Relaxed crystal structures

Rb2(OH)Br (P21/m), relaxed in r2SCAN+rVV10:
{"group": "P2_1/m", "cell": {"a": 6.851, "b": 4.431, "c": 8.839, "beta": 108.34}, "sites": [["Rb", "2e", 0.2064, 0.25, 0.3828], ["Rb", "2e", 0.2176, 0.25, 0.9644], ["O", "2e", 0.8085, 0.25, 0.8293], ["H", "2e", 0.66, 0.25, 0.789], ["Br", "2e", 0.676, 0.25, 0.3017]]}

Cs6OTeBr2 (R3), relaxed in r2SCAN+rVV10:
{"group": "R3", "cell": {"a": 8.828, "c": 21.468}, "sites": [["O", "3a", 0, 0, 0], ["Te", "3a", 0, 0, 0.5169], ["Br", "3a", 0, 0, 0.295], ["Br", "3a", 0, 0, 0.779], ["Cs", "9b", 0.2669, 0.3085, 0.0651], ["Cs", "9b", 0.7427, 0.7495, 0.9123]]}

Cs6OTeBr2 (R3), relaxed in r2SCAN+rVV10:
{"group": "R3", "cell": {"a": 8.939, "c": 19.598}, "sites": [["O", "3a", 0, 0, 0], ["Br", "3a", 0, 0, 0.5015], ["Te", "3a", 0, 0, 0.2488], ["Br", "3a", 0, 0, 0.7619], ["Cs", "9b", 0.2375, 0.289, 0.0789], ["Cs", "9b", 0.7744, 0.7177, 0.9158]]}

Cs6SbOBr (F-43m), relaxed in r2SCAN+rVV10:
{"group": "F-43m", "cell": {"a": 11.421}, "sites": [["O", "4a", 0, 0, 0], ["Cs", "24f", 0.2425, 0, 0], ["Sb", "4c", 0.25, 0.25, 0.25], ["Br", "4d", 0.75, 0.75, 0.75]]}

Rb4OIBr (I4mm), relaxed in r2SCAN+rVV10:
{"group": "I4mm", "cell": {"a": 5.432, "c": 17.62}, "sites": [["O", "2a", 0, 0, 0], ["Rb", "4b", 0, 0.5, 0.0055], ["Rb", "2a", 0, 0, 0.1512], ["Rb", "2a", 0, 0, 0.8476], ["I", "2a", 0, 0, 0.3565], ["Br", "2a", 0, 0, 0.6423]]}

Rb5OI2Br (P4mm), relaxed in r2SCAN+rVV10:
{"group": "P4mm", "cell": {"a": 5.364, "c": 12.553}, "sites": [["O", "1a", 0, 0, 0], ["Rb", "2c", 0.5, 0, 0.0038], ["Rb", "1a", 0, 0, 0.212], ["I", "1a", 0, 0, 0.4964], ["Rb", "1a", 0, 0, 0.7854], ["Br", "1b", 0.5, 0.5, 0.2026], ["Rb", "1b", 0.5, 0.5, 0.4867], ["I", "1b", 0.5, 0.5, 0.7855]]}

Rb5OI2Br (P4/mmm), relaxed in r2SCAN+rVV10:
{"group": "P4/mmm", "cell": {"a": 5.379, "c": 12.469}, "sites": [["O", "1a", 0, 0, 0], ["Rb", "2f", 0, 0.5, 0], ["Rb", "2g", 0, 0, 0.2198], ["Br", "1b", 0, 0, 0.5], ["I", "2h", 0.5, 0.5, 0.2121], ["Rb", "1d", 0.5, 0.5, 0.5]]}

Cs6KO2Br (P-6m2), relaxed in r2SCAN:
{"group": "P-6m2", "cell": {"a": 8.883, "c": 7.363}, "sites": [["O", "2g", 0, 0, 0.2517], ["Cs", "3k", 0.1426, 0.8574, 0.5], ["Cs", "3j", 0.8599, 0.1401, 0], ["Br", "1c", "1/3", "2/3", 0], ["K", "1f", "2/3", "1/3", 0.5]]}

Cs2Rb2OBr2 (I4/mmm), relaxed in r2SCAN+rVV10:
{"group": "I4/mmm", "cell": {"a": 5.448, "c": 17.739}, "sites": [["O", "2a", 0, 0, 0], ["Rb", "4c", 0, 0.5, 0], ["Cs", "4e", 0, 0, 0.1547], ["Br", "4e", 0, 0, 0.367]]}

Cs3Rb2OBr3 (P4/mmm), relaxed in r2SCAN+rVV10:
{"group": "P4/mmm", "cell": {"a": 5.361, "c": 12.689}, "sites": [["O", "1a", 0, 0, 0], ["Rb", "2f", 0, 0.5, 0], ["Cs", "2g", 0, 0, 0.218], ["Br", "1b", 0, 0, 0.5], ["Br", "2h", 0.5, 0.5, 0.1977], ["Cs", "1d", 0.5, 0.5, 0.5]]}

Cs3RbOBr2 (Immm), relaxed in r2SCAN+rVV10:
{"group": "Immm", "cell": {"a": 5.48, "b": 5.649, "c": 17.919}, "sites": [["O", "2a", 0, 0, 0], ["Rb", "2b", 0.5, 0, 0], ["Cs", "2d", 0, 0.5, 0], ["Cs", "4i", 0, 0, 0.1545], ["Br", "4i", 0, 0, 0.3627]]}

Cs6O2IBr (P-6m2), relaxed in r2SCAN+rVV10:
{"group": "P-6m2", "cell": {"a": 7.845, "c": 7.027}, "sites": [["O", "2g", 0, 0, 0.2505], ["Cs", "3k", 0.1599, 0.8401, 0.5], ["Cs", "3j", 0.8407, 0.1593, 0], ["Br", "1c", "1/3", "2/3", 0], ["I", "1f", "2/3", "1/3", 0.5]]}

Fr2Rb2OBr2 (I4/mmm), relaxed in r2SCAN:
{"group": "I4/mmm", "cell": {"a": 5.54, "c": 18.359}, "sites": [["O", "2a", 0, 0, 0], ["Rb", "4c", 0, 0.5, 0], ["Fr", "4e", 0, 0, 0.1537], ["Br", "4e", 0, 0, 0.3709]]}

Fr2Rb2OBr2 (I4/mmm), relaxed in r2SCAN+rVV10:
{"group": "I4/mmm", "cell": {"a": 5.471, "c": 18.062}, "sites": [["O", "2a", 0, 0, 0], ["Rb", "4c", 0, 0.5, 0], ["Fr", "4e", 0, 0, 0.1555], ["Br", "4e", 0, 0, 0.3707]]}

Fr2Rb2OBr2 (Pbam), relaxed in r2SCAN+rVV10:
{"group": "Pbam", "cell": {"a": 8.66, "b": 14.082, "c": 4.474}, "sites": [["O", "2a", 0, 0, 0], ["Fr", "4h", 0.2165, 0.0482, 0.5], ["Rb", "4g", 0.3879, 0.3212, 0], ["Br", "4h", 0.0935, 0.3086, 0.5]]}

Fr2Rb2OBr2 (P-62m), relaxed in r2SCAN+rVV10:
{"group": "P-62m", "cell": {"a": 14.226, "c": 4.577}, "sites": [["O", "3f", 0.3393, 0, 0], ["Fr", "3g", 0.19, 0, 0.5], ["Fr", "3g", 0.4603, 0, 0.5], ["Rb", "6j", 0.4308, 0.2184, 0], ["Br", "1a", 0, 0, 0], ["Br", "2d", "1/3", "2/3", 0.5], ["Br", "3g", 0.7084, 0, 0.5]]}
